Relaxed structures from a DFT study of these cases:
- a Ga dangling bond (backed by three N) with added H near the interface of SiO2 on the polar faces of GaN
- a Ga dangling bond (backed by three N) near the interface of SiO2 on the polar faces of GaN

They can include metastable forms and reference structures, such as a clean host or a free molecule. Learned potentials proposed many of the starting structures, and made any amorphous part.

A periodic cell (Ga79H7N75O73Si33, charge +1), relaxed in r2SCAN:
267
Lattice="11.4786 0 0 -0.4415 11.4701 0 0.483 -0.349 25.1699" pbc="T T T"
N 2.305 8.862 0.427
N 8.461 7.216 0.502
N 4.595 11.124 0.597
N 9.385 4.192 0.703
N 6.247 4.893 0.742
N 3.224 5.746 0.711
N 0.122 6.501 0.698
N 5.412 8.022 0.681
N 1.892 0.472 0.841
N 1.022 3.472 0.83
N 10.712 9.573 0.819
N 7.723 10.364 0.841
N 10.32 1.192 0.895
N 7.194 1.935 0.891
N 4.117 2.733 0.963
Ga 8.01 5.45 1.236
Ga 1.884 7.079 1.246
Ga 10.253 7.747 1.237
Ga 4.073 9.359 1.205
Ga 3.721 0.893 1.338
Ga 11.145 4.753 1.306
Ga 7.197 8.56 1.315
Ga 1.032 10.101 1.305
Ga 6.757 0.12 1.373
Ga 8.977 2.426 1.403
Ga 2.771 4.007 1.423
Ga 4.997 6.217 1.362
Ga 0.568 1.71 1.486
Ga 5.883 3.199 1.521
Ga 9.456 10.895 1.484
N 8.064 5.508 3.246
N 1.9 7.058 3.24
N 10.247 7.784 3.237
N 4.09 9.327 3.214
N 6.752 0.129 3.341
N 3.679 0.9 3.327
N 11.186 4.74 3.285
N 4.986 6.266 3.31
N 7.187 8.544 3.276
N 1.02 10.079 3.273
N 0.583 1.683 3.412
N 8.958 2.444 3.375
N 5.875 3.203 3.442
N 2.773 3.984 3.363
N 9.416 10.852 3.412
Ga 9.426 4.257 3.795
Ga 3.213 5.78 3.937
Ga 0.125 6.544 3.877
Ga 8.505 7.276 3.928
Ga 5.409 8.062 3.917
Ga 2.348 8.827 3.921
Ga 10.743 9.549 3.937
Ga 1.915 0.382 3.957
Ga 10.293 1.171 4.011
Ga 7.19 1.901 3.999
Ga 4.087 2.684 3.996
Ga 1.014 3.472 3.975
Ga 6.311 5.014 3.97
Ga 7.634 10.323 3.964
Ga 4.541 11.087 3.952
H 8.301 3.984 5.512
N 1.893 0.382 5.915
N 7.175 1.922 5.948
N 0.968 3.458 5.914
N 9.237 4.209 5.876
N 6.312 5.012 5.934
N 3.213 5.761 5.888
N 0.096 6.513 5.861
N 8.496 7.307 5.902
N 5.415 8.052 5.895
N 2.338 8.826 5.888
N 10.748 9.553 5.895
N 7.628 10.336 5.925
N 4.536 11.09 5.92
N 10.297 1.139 5.965
N 4.07 2.698 5.951
Ga 11.198 4.752 6.538
Ga 1.897 7.042 6.502
Ga 10.263 7.804 6.546
Ga 6.736 0.125 6.574
Ga 3.646 0.892 6.56
Ga 0.596 1.659 6.574
Ga 8.944 2.324 6.608
Ga 5.845 3.22 6.573
Ga 2.743 3.993 6.557
Ga 4.961 6.279 6.574
Ga 7.165 8.575 6.579
Ga 4.099 9.312 6.574
Ga 1.012 10.083 6.579
Ga 9.413 10.796 6.554
Ga 7.983 5.639 6.686
N 11.104 4.707 8.448
N 1.909 7.039 8.427
N 6.752 0.135 8.53
N 3.634 0.898 8.51
N 0.596 1.661 8.525
N 8.912 2.437 8.498
N 5.833 3.228 8.513
N 2.696 4.006 8.495
N 4.973 6.269 8.537
N 10.248 7.797 8.495
N 7.184 8.556 8.543
N 4.114 9.311 8.546
N 9.425 10.802 8.502
N 8.015 5.52 8.598
N 1.006 10.089 8.556
Ga 10.27 1.153 9.049
Ga 0.141 6.521 9.007
Ga 4.032 2.723 9.076
Ga 9.35 4.213 9.149
Ga 2.324 8.79 9.149
Ga 4.532 11.125 9.14
Ga 1.902 0.391 9.244
Ga 7.14 1.939 9.159
Ga 0.959 3.449 9.197
Ga 3.196 5.769 9.184
Ga 8.502 7.304 9.238
Ga 5.444 8.026 9.22
Ga 10.741 9.54 9.226
Ga 7.662 10.341 9.185
Ga 6.233 4.981 9.271
N 10.223 1.175 10.915
N 0.21 6.509 10.865
N 3.974 2.757 10.956
N 7.112 1.953 11.098
N 9.343 4.201 11.076
N 3.213 5.761 11.104
N 2.362 8.792 11.094
N 7.731 10.363 11.129
N 4.524 11.146 11.121
N 0.883 3.424 11.209
N 8.5 7.27 11.198
N 5.473 8.048 11.236
N 1.921 0.404 11.293
N 6.202 4.952 11.266
N 10.782 9.479 11.262
Ga 4.114 9.337 11.504
Ga 11.093 4.837 11.62
Ga 6.789 0.154 11.721
Ga 0.423 1.563 11.735
Ga 8.91 2.41 11.686
Ga 10.344 7.585 11.697
Ga 9.528 10.899 11.707
Ga 3.74 1.046 11.761
Ga 5.705 3.115 11.751
Ga 2.704 3.995 11.802
Ga 8.003 5.447 11.786
Ga 1.881 6.994 11.792
Ga 7.256 8.617 11.909
Ga 1.089 10.03 11.93
Ga 4.899 6.265 11.974
O 10.62 6.044 13.058
O 10.968 0.334 13.199
O 4.874 2.04 13.213
H 2.704 3.931 13.325
H 1.656 6.931 13.298
O 8.935 1.987 13.445
O 6.644 -0.167 13.459
O 8.178 5.296 13.569
O 7.399 8.932 13.698
O 1.473 9.775 13.669
O 4.801 6.366 13.792
Si 9.825 0.929 14.272
Si 9.598 5.576 14.255
Si 7.074 10.354 14.422
O 8.507 11.112 14.747
Si 4.96 2.428 14.822
O 6.061 3.639 14.867
O 3.169 8.081 14.892
Si 2.394 9.501 14.95
O 10.143 4.243 14.957
O 3.557 10.647 14.954
Si 3.932 6.673 15.125
O 3.508 2.916 15.333
O 2.816 5.488 15.323
O 9.626 6.831 15.275
O 10.582 1.681 15.483
O 5.439 1.203 15.748
O 0.982 3.505 15.683
O 6.106 10.242 15.729
Si 10.895 3.209 15.945
Si 2.492 4.025 15.937
O 7.374 5.846 16.029
Si 4.74 11.084 15.985
Si 6.779 4.318 16.161
O 1.548 9.572 16.31
Si 8.521 6.951 16.441
O 4.788 6.793 16.535
O 7.906 3.298 16.701
O 8.193 8.53 16.653
O 10.508 9.877 16.851
O 5.621 4.447 17.293
O 10.351 3.365 17.477
O 2.627 4.108 17.522
Si 0.499 9.598 17.512
Si 9.03 9.657 17.487
O 4.221 10.81 17.489
O 8.119 10.981 17.676
Si 5.272 5.939 17.853
O 9.12 6.476 17.867
Si 8.819 3.209 18.049
O 0.527 8.172 18.302
O 0.913 10.8 18.537
O 6.604 6.437 18.681
O 8.577 1.825 18.827
Si 2.749 4.87 18.923
O 4.064 5.825 18.915
Si 4.878 -0.171 19.019
Si 8.013 0.321 18.987
O 9.384 9.201 19.009
O 6.422 0.279 19.133
O 8.352 4.368 19.092
Si 8.136 5.977 19.06
O 1.458 5.804 19.201
O 3.993 1.166 19.282
Si 0.996 7.304 19.591
O 2.907 3.666 19.969
O 4.032 10.054 20.003
Si 1.196 -0.133 20.066
O 2.274 8.048 20.244
O 1.646 1.407 20.291
Si 3.126 2.106 20.289
O 8.148 11.082 20.335
Si 9.433 10.11 20.358
O 8.601 6.628 20.457
O 10.697 11.107 20.493
O 11.239 7.141 20.65
Si 2.876 9.382 20.933
O 1.686 10.47 21.061
Si 9.775 7.372 21.288
O 9.479 8.956 21.478
O 3.959 2.198 21.672
O 5.361 0.044 22.318
O 3.259 8.944 22.462
Si 4.84 1.479 22.796
O 9.674 6.756 22.817
O 5.741 8.962 23.401
O 4.923 4.468 23.501
O 11.074 4.585 23.547
O 1.127 7.658 23.492
O 6.056 2.237 23.573
O 9.777 2.224 23.626
O 8.371 4.42 23.639
O 2.329 5.046 23.555
O 6.98 6.561 23.648
O 1.131 1.199 23.725
O 7.795 -0.24 23.805
O 4.282 6.913 23.793
O 8.321 8.637 23.828
Si 2.296 8.71 23.761
O 9.921 10.648 23.821
Ga 5.608 10.703 23.76
O 3.714 1.029 23.949
Ga 0.766 5.912 23.894
Si 8.535 7.052 23.925
O 1.639 10.203 23.871
Si 9.797 3.767 24.038
Ga 6.608 4.004 23.951
Ga 10.867 0.888 24.081
Si 3.781 5.385 24.078
Si 5.742 7.56 24.075
Si 2.321 0.282 24.246
Si 8.451 10.171 24.234
H 7.637 1.553 25.034
H 1.525 3.058 24.976
H 11.14 9.346 24.972
H 4.686 2.407 25.118

A periodic cell (Ga79H7N75O73Si33, net moment 1 μB), relaxed in r2SCAN:
267
Lattice="11.4786 0 0 -0.4415 11.4701 0 0.483 -0.349 25.1699" pbc="T T T"
N 2.295 8.848 0.419
N 8.452 7.201 0.498
N 4.585 11.11 0.585
N 9.373 4.178 0.69
N 6.237 4.88 0.726
N 3.215 5.734 0.7
N 0.11 6.482 0.696
N 5.405 8.01 0.67
N 1.882 0.459 0.83
N 1.008 3.464 0.825
N 10.703 9.556 0.813
N 7.715 10.353 0.831
N 10.314 1.178 0.884
N 7.18 1.921 0.873
N 4.102 2.721 0.948
Ga 7.999 5.434 1.237
Ga 1.873 7.063 1.247
Ga 10.246 7.73 1.244
Ga 4.064 9.345 1.201
Ga 3.711 0.88 1.333
Ga 11.126 4.738 1.325
Ga 7.19 8.547 1.31
Ga 1.022 10.088 1.302
Ga 6.747 0.107 1.367
Ga 8.965 2.41 1.385
Ga 2.758 3.996 1.42
Ga 4.988 6.204 1.356
Ga 0.561 1.7 1.481
Ga 5.869 3.186 1.506
Ga 9.45 10.881 1.478
N 8.047 5.488 3.237
N 1.888 7.042 3.232
N 10.241 7.765 3.238
N 4.082 9.314 3.201
N 6.743 0.115 3.327
N 3.67 0.888 3.312
N 11.144 4.713 3.293
N 4.978 6.254 3.297
N 7.182 8.532 3.265
N 1.012 10.066 3.263
N 0.579 1.674 3.402
N 8.937 2.402 3.353
N 5.86 3.19 3.421
N 2.761 3.975 3.353
N 9.414 10.837 3.403
Ga 9.362 4.193 3.816
Ga 3.207 5.769 3.938
Ga 0.118 6.518 3.891
Ga 8.491 7.26 3.924
Ga 5.402 8.049 3.913
Ga 2.341 8.814 3.918
Ga 10.738 9.533 3.939
Ga 4.533 11.075 3.946
Ga 1.908 0.37 3.955
Ga 10.291 1.156 4.001
Ga 7.171 1.891 3.985
Ga 4.075 2.673 3.99
Ga 1 3.466 3.982
Ga 6.3 4.995 3.968
Ga 7.628 10.313 3.958
H 9.593 5.35 5.569
N 1.89 0.372 5.905
N 10.287 1.186 5.948
N 7.178 1.936 5.923
N 4.079 2.682 5.937
N 1.023 3.44 5.914
N 9.405 4.377 5.854
N 6.264 5 5.917
N 3.212 5.76 5.881
N 0.116 6.508 5.873
N 8.493 7.258 5.9
N 5.421 8.05 5.877
N 2.345 8.828 5.872
N 10.741 9.553 5.89
N 7.634 10.33 5.91
N 4.545 11.094 5.901
Ga 1.907 7.05 6.51
Ga 9.412 10.814 6.547
Ga 6.744 0.125 6.569
Ga 3.648 0.881 6.563
Ga 0.609 1.659 6.577
Ga 8.918 2.383 6.557
Ga 5.84 3.213 6.566
Ga 2.774 3.987 6.564
Ga 11.28 4.717 6.603
Ga 4.948 6.289 6.583
Ga 10.264 7.796 6.556
Ga 7.172 8.561 6.576
Ga 4.108 9.314 6.571
Ga 1.016 10.073 6.583
Ga 7.907 5.567 6.687
N 8.927 2.477 8.445
N 1.929 7.049 8.427
N 6.765 0.145 8.509
N 3.643 0.893 8.501
N 0.608 1.668 8.521
N 5.84 3.233 8.501
N 2.718 4.005 8.496
N 11.152 4.714 8.5
N 4.982 6.278 8.532
N 10.257 7.798 8.496
N 7.191 8.56 8.526
N 4.129 9.314 8.512
N 1.019 10.086 8.544
N 9.437 10.818 8.485
N 8.015 5.513 8.592
Ga 10.275 1.173 9.028
Ga 0.169 6.54 9.026
Ga 7.153 1.949 9.142
Ga 4.046 2.714 9.078
Ga 1.912 0.384 9.242
Ga 0.99 3.446 9.226
Ga 9.375 4.233 9.152
Ga 3.21 5.775 9.19
Ga 8.502 7.306 9.23
Ga 2.365 8.803 9.181
Ga 10.756 9.547 9.222
Ga 7.67 10.345 9.167
Ga 4.541 11.102 9.162
Ga 6.231 4.988 9.283
Ga 5.437 8.048 9.253
N 10.227 1.187 10.896
N 0.225 6.52 10.881
N 3.982 2.757 10.955
N 7.134 1.965 11.076
N 9.359 4.211 11.075
N 3.227 5.761 11.105
N 2.387 8.797 11.086
N 7.738 10.368 11.104
N 4.544 11.147 11.093
N 0.9 3.423 11.227
N 8.516 7.272 11.19
N 5.492 8.042 11.208
N 10.79 9.493 11.249
N 1.926 0.401 11.282
N 6.211 4.951 11.272
Ga 11.111 4.846 11.624
Ga 6.779 0.153 11.683
Ga 3.763 1.023 11.724
Ga 0.432 1.557 11.73
Ga 8.919 2.418 11.68
Ga 5.716 3.113 11.745
Ga 10.355 7.602 11.685
Ga 9.53 10.904 11.685
Ga 2.725 4.003 11.81
Ga 8.012 5.455 11.782
Ga 1.911 7.026 11.79
Ga 7.242 8.619 11.88
Ga 4.127 9.345 11.882
Ga 1.125 10.012 11.918
Ga 4.915 6.302 11.964
O 10.637 6.04 13.072
O 10.966 0.347 13.187
O 4.891 2.062 13.213
H 2.726 3.943 13.333
H 1.689 6.915 13.296
O 6.721 -0.059 13.446
O 8.972 2.033 13.449
O 8.186 5.306 13.57
O 7.426 8.986 13.663
O 1.416 9.762 13.688
O 4.79 6.386 13.796
Si 9.837 0.949 14.267
Si 9.605 5.587 14.258
Si 7.089 10.4 14.391
Si 4.968 2.433 14.816
O 8.521 11.142 14.774
O 6.068 3.646 14.884
Si 2.373 9.507 14.947
O 10.136 4.267 14.999
O 3.138 8.082 14.97
O 3.518 10.671 14.986
Si 3.93 6.686 15.131
O 3.516 2.918 15.338
O 2.824 5.492 15.34
O 9.619 6.848 15.276
O 10.6 1.692 15.484
O 0.986 3.517 15.693
O 6.098 10.254 15.682
O 5.436 1.21 15.751
Si 2.502 4.027 15.938
Si 10.901 3.217 15.953
O 7.381 5.839 16.045
Si 4.736 11.089 15.972
Si 6.785 4.313 16.177
O 1.52 9.598 16.313
Si 8.521 6.953 16.445
O 4.8 6.786 16.542
O 7.911 3.291 16.718
O 8.175 8.527 16.671
O 10.481 9.892 16.868
O 5.633 4.441 17.317
O 10.361 3.354 17.494
O 2.637 4.099 17.527
Si 0.479 9.609 17.511
Si 9.004 9.661 17.497
O 4.262 10.805 17.494
O 8.081 10.976 17.698
Si 5.276 5.937 17.859
O 9.125 6.479 17.873
Si 8.828 3.205 18.061
O 0.508 8.179 18.302
O 0.895 10.804 18.547
O 6.607 6.436 18.694
O 8.584 1.823 18.848
Si 2.751 4.87 18.921
O 4.068 5.823 18.923
Si 4.877 -0.165 19.02
Si 8.001 0.327 19.012
O 9.365 9.204 19.02
O 8.362 4.368 19.101
Si 8.14 5.976 19.062
O 6.411 0.307 19.181
O 1.46 5.811 19.192
O 3.969 1.163 19.267
Si 0.99 7.308 19.582
O 2.896 3.669 19.975
O 4.025 10.059 20.004
Si 1.186 -0.13 20.073
O 2.264 8.057 20.235
O 1.633 1.411 20.296
Si 3.115 2.105 20.282
Si 9.426 10.109 20.37
O 8.142 11.083 20.357
O 8.601 6.626 20.462
O 10.689 11.107 20.509
O 11.238 7.136 20.649
Si 2.869 9.386 20.932
O 1.682 10.477 21.066
Si 9.777 7.367 21.292
O 9.482 8.951 21.485
O 3.961 2.186 21.658
O 5.354 0.027 22.313
O 3.249 8.935 22.459
Si 4.835 1.464 22.786
O 9.674 6.748 22.819
O 5.736 8.946 23.385
O 4.913 4.455 23.489
O 11.065 4.57 23.532
O 2.321 5.034 23.545
O 1.12 7.64 23.486
O 6.049 2.225 23.56
O 9.772 2.21 23.615
O 8.363 4.403 23.62
O 6.975 6.548 23.639
O 1.123 1.184 23.709
O 7.786 -0.257 23.791
O 4.277 6.899 23.781
O 8.313 8.624 23.823
Si 2.286 8.696 23.759
O 9.912 10.635 23.81
Ga 5.598 10.685 23.757
O 3.702 1.015 23.933
Ga 6.599 3.994 23.943
Ga 0.755 5.894 23.898
Si 8.53 7.04 23.924
O 1.625 10.188 23.863
Si 9.789 3.753 24.029
Ga 10.861 0.875 24.074
Si 3.772 5.373 24.07
Si 5.736 7.547 24.066
Si 2.311 0.268 24.237
Si 8.443 10.159 24.228
H 7.62 1.537 25.017
H 1.506 3.057 24.971
H 11.131 9.324 24.965
H 4.665 2.396 25.103

A periodic cell (Ga79H7N75O73Si33, net moment 1 μB), relaxed in r2SCAN:
267
Lattice="11.4786 0 0 -0.4415 11.4701 0 0.483 -0.349 25.1699" pbc="T T T"
N 2.29 8.86 0.42
N 8.449 7.215 0.494
N 4.584 11.124 0.587
N 9.371 4.19 0.686
N 6.235 4.893 0.735
N 3.204 5.744 0.692
N 0.104 6.49 0.698
N 5.401 8.027 0.662
N 1.875 0.472 0.833
N 0.995 3.478 0.835
N 10.697 9.573 0.814
N 7.712 10.365 0.832
N 10.302 1.2 0.895
N 7.189 1.932 0.881
N 4.091 2.73 0.945
Ga 8.009 5.446 1.234
Ga 1.864 7.074 1.245
Ga 10.244 7.746 1.241
Ga 4.059 9.359 1.198
Ga 3.704 0.888 1.333
Ga 11.111 4.75 1.347
Ga 4.975 6.223 1.326
Ga 7.189 8.56 1.307
Ga 1.016 10.1 1.304
Ga 6.747 0.12 1.37
Ga 8.966 2.441 1.429
Ga 2.748 4.006 1.417
Ga 0.552 1.712 1.489
Ga 5.862 3.183 1.489
Ga 9.445 10.9 1.484
N 8.05 5.51 3.233
N 1.885 7.052 3.232
N 10.242 7.783 3.232
N 4.081 9.325 3.201
N 6.741 0.129 3.331
N 3.666 0.895 3.314
N 11.134 4.731 3.308
N 4.952 6.284 3.275
N 7.181 8.544 3.263
N 1.012 10.075 3.264
N 0.57 1.683 3.409
N 8.936 2.45 3.385
N 5.849 3.199 3.412
N 2.753 3.983 3.353
N 9.409 10.854 3.406
Ga 6.274 5.03 3.833
Ga 3.193 5.775 3.927
Ga 0.11 6.531 3.896
Ga 8.501 7.275 3.924
Ga 5.405 8.067 3.9
Ga 2.338 8.821 3.917
Ga 10.735 9.55 3.938
Ga 4.531 11.086 3.947
Ga 1.899 0.379 3.957
Ga 10.277 1.177 4.021
Ga 7.174 1.902 3.997
Ga 4.064 2.68 3.985
Ga 0.986 3.477 3.988
Ga 9.369 4.253 3.952
Ga 7.628 10.325 3.961
H 7.129 4.223 5.592
N 1.88 0.371 5.905
N 7.154 1.924 5.94
N 4.039 2.668 5.936
N 0.987 3.458 5.917
N 9.351 4.259 5.914
N 6.403 4.906 5.857
N 3.251 5.741 5.877
N 0.131 6.518 5.867
N 8.519 7.306 5.889
N 5.442 8.022 5.871
N 2.353 8.818 5.873
N 10.75 9.564 5.887
N 7.632 10.326 5.912
N 4.543 11.08 5.905
N 10.274 1.169 5.963
Ga 11.152 4.728 6.537
Ga 1.909 7.035 6.508
Ga 10.294 7.809 6.544
Ga 6.749 0.115 6.575
Ga 3.629 0.856 6.566
Ga 0.587 1.664 6.573
Ga 8.934 2.448 6.557
Ga 5.766 3.099 6.63
Ga 2.732 3.98 6.567
Ga 4.934 6.318 6.603
Ga 7.191 8.56 6.583
Ga 4.111 9.304 6.571
Ga 1.018 10.071 6.582
Ga 9.413 10.819 6.551
Ga 8.159 5.603 6.677
N 1.942 7.032 8.423
N 6.762 0.126 8.516
N 3.644 0.878 8.504
N 0.606 1.656 8.521
N 8.918 2.447 8.472
N 5.833 3.212 8.528
N 2.717 3.992 8.496
N 11.141 4.706 8.473
N 5.005 6.251 8.515
N 10.268 7.789 8.489
N 7.199 8.548 8.53
N 4.137 9.293 8.511
N 1.026 10.074 8.544
N 9.44 10.8 8.491
N 8.041 5.51 8.586
Ga 10.27 1.159 9.031
Ga 0.171 6.515 9.012
Ga 4.029 2.698 9.097
Ga 1.908 0.375 9.242
Ga 7.166 1.923 9.158
Ga 0.972 3.444 9.204
Ga 9.384 4.205 9.159
Ga 3.215 5.755 9.187
Ga 8.517 7.3 9.236
Ga 2.368 8.788 9.179
Ga 10.762 9.535 9.222
Ga 7.676 10.334 9.175
Ga 4.542 11.087 9.168
Ga 6.264 4.973 9.268
Ga 5.452 8.038 9.255
N 10.233 1.172 10.902
N 0.231 6.506 10.871
N 3.981 2.744 10.967
N 7.134 1.95 11.089
N 9.364 4.196 11.084
N 3.238 5.749 11.097
N 2.392 8.785 11.084
N 7.742 10.357 11.112
N 4.545 11.133 11.099
N 0.902 3.415 11.217
N 8.525 7.263 11.194
N 5.499 8.027 11.204
N 10.796 9.48 11.25
N 1.929 0.39 11.283
N 6.221 4.939 11.259
Ga 11.116 4.835 11.621
Ga 6.781 0.139 11.693
Ga 3.765 1.008 11.733
Ga 0.436 1.549 11.725
Ga 8.924 2.403 11.686
Ga 5.72 3.102 11.746
Ga 10.366 7.59 11.684
Ga 9.537 10.891 11.692
Ga 2.722 3.993 11.808
Ga 8.021 5.444 11.782
Ga 1.916 7.012 11.78
Ga 7.249 8.607 11.886
Ga 4.131 9.328 11.883
Ga 1.129 10.001 11.916
Ga 4.924 6.286 11.958
O 10.644 6.034 13.069
O 10.968 0.33 13.195
O 4.894 2.054 13.218
H 2.717 3.945 13.331
H 1.7 6.894 13.287
O 6.718 -0.076 13.456
O 8.972 2.016 13.454
O 8.189 5.305 13.571
O 7.422 8.971 13.671
O 1.424 9.756 13.685
O 4.796 6.374 13.788
Si 9.84 0.934 14.272
Si 9.611 5.582 14.255
Si 7.089 10.385 14.401
Si 4.972 2.428 14.82
O 8.522 11.127 14.78
O 6.071 3.642 14.885
Si 2.38 9.5 14.945
O 10.141 4.259 14.992
O 3.146 8.076 14.96
O 3.523 10.666 14.986
Si 3.935 6.679 15.123
O 3.521 2.914 15.343
O 2.828 5.487 15.334
O 9.628 6.841 15.276
O 10.601 1.683 15.487
O 0.99 3.509 15.69
O 6.099 10.245 15.693
O 5.442 1.205 15.756
Si 2.504 4.024 15.936
Si 10.904 3.21 15.951
O 7.386 5.839 16.043
Si 4.738 11.085 15.977
Si 6.79 4.313 16.175
O 1.528 9.587 16.31
Si 8.528 6.952 16.442
O 4.806 6.783 16.534
O 7.916 3.292 16.716
O 8.184 8.527 16.664
O 10.489 9.894 16.866
O 5.638 4.441 17.316
O 10.365 3.354 17.491
O 2.633 4.106 17.525
Si 0.486 9.608 17.509
Si 9.01 9.662 17.493
O 4.257 10.806 17.498
O 8.088 10.978 17.695
Si 5.281 5.939 17.853
O 9.13 6.48 17.871
Si 8.832 3.207 18.059
O 0.511 8.181 18.303
O 0.905 10.805 18.542
O 6.611 6.438 18.69
O 8.587 1.825 18.846
Si 2.755 4.877 18.918
O 4.071 5.83 18.916
Si 4.88 -0.164 19.023
Si 8.006 0.329 19.007
O 9.368 9.205 19.016
O 8.367 4.371 19.099
Si 8.144 5.979 19.06
O 6.416 0.306 19.174
O 1.466 5.816 19.197
O 3.977 1.166 19.275
Si 0.991 7.313 19.585
O 2.907 3.676 19.971
O 4.03 10.061 20.009
Si 1.19 -0.122 20.065
O 2.262 8.066 20.241
O 1.632 1.422 20.283
Si 3.116 2.112 20.281
Si 9.43 10.112 20.364
O 8.145 11.086 20.353
O 8.602 6.631 20.46
O 10.693 11.111 20.498
O 11.239 7.138 20.65
Si 2.869 9.396 20.935
O 1.688 10.494 21.064
Si 9.777 7.373 21.29
O 9.487 8.957 21.482
O 3.949 2.195 21.665
O 5.354 0.042 22.311
O 3.242 8.949 22.465
Si 4.827 1.473 22.789
O 9.671 6.758 22.818
O 5.733 8.962 23.376
O 4.913 4.471 23.488
O 11.058 4.58 23.526
O 2.316 5.047 23.533
O 1.114 7.649 23.492
O 6.038 2.236 23.567
O 9.764 2.223 23.604
O 8.357 4.415 23.624
O 6.972 6.563 23.635
O 1.114 1.199 23.719
O 7.784 -0.242 23.794
O 4.274 6.912 23.778
O 8.311 8.639 23.82
Si 2.276 8.709 23.762
Ga 5.597 10.7 23.757
O 9.91 10.652 23.816
O 3.696 1.017 23.934
Ga 6.596 4.003 23.942
Ga 0.749 5.901 23.901
Si 8.527 7.055 23.922
O 1.612 10.2 23.866
Si 9.785 3.763 24.029
Ga 10.85 0.895 24.087
Si 3.765 5.386 24.062
Si 5.733 7.563 24.057
Si 2.3 0.279 24.241
Si 8.441 10.173 24.23
H 7.651 1.546 25.024
H 1.485 3.072 24.981
H 11.125 9.346 24.967
H 4.648 2.402 25.099
